Relaxed crystal structures

Na3BP2 (C2/c), relaxed in r2SCAN+rVV10:
{"group": "C2/c", "cell": {"a": 9.92, "b": 7.846, "c": 7.327, "beta": 110.65}, "sites": [["Na", "4e", 0, 0.1271, 0.25], ["Na", "8f", 0.1933, 0.4594, 0.9815], ["B", "4e", 0, 0.7787, 0.25], ["P", "8f", 0.141, 0.2231, 0.6545]]}

NaBeP (P4/nmm), relaxed in r2SCANh:
{"group": "P4/nmm", "origin": 2, "cell": {"a": 3.762, "c": 6.649}, "sites": [["Be", "2a", 0.75, 0.25, 0], ["P", "2c", 0.25, 0.25, 0.1881], ["Na", "2c", 0.25, 0.25, 0.6487]]}

NaBeP (P63/mmc), relaxed in r2SCANh:
{"group": "P6_3/mmc", "cell": {"a": 3.676, "c": 8.729}, "sites": [["Na", "2a", 0, 0, 0], ["Be", "2d", "1/3", "2/3", 0.75], ["P", "2c", "1/3", "2/3", 0.25]]}

AgBeP (F-43m), relaxed in r2SCAN+rVV10:
{"group": "F-43m", "cell": {"a": 5.575}, "sites": [["P", "4a", 0, 0, 0], ["Be", "4c", 0.25, 0.25, 0.25], ["Ag", "4b", 0.5, 0.5, 0.5]]}

Na2Be4SiP2 (I4/mmm), relaxed in r2SCAN+rVV10:
{"group": "I4/mmm", "cell": {"a": 3.756, "c": 18.472}, "sites": [["Si", "2a", 0, 0, 0], ["Be", "8g", 0, 0.5, 0.0716], ["Na", "4e", 0, 0, 0.1967], ["P", "4e", 0, 0, 0.3613]]}
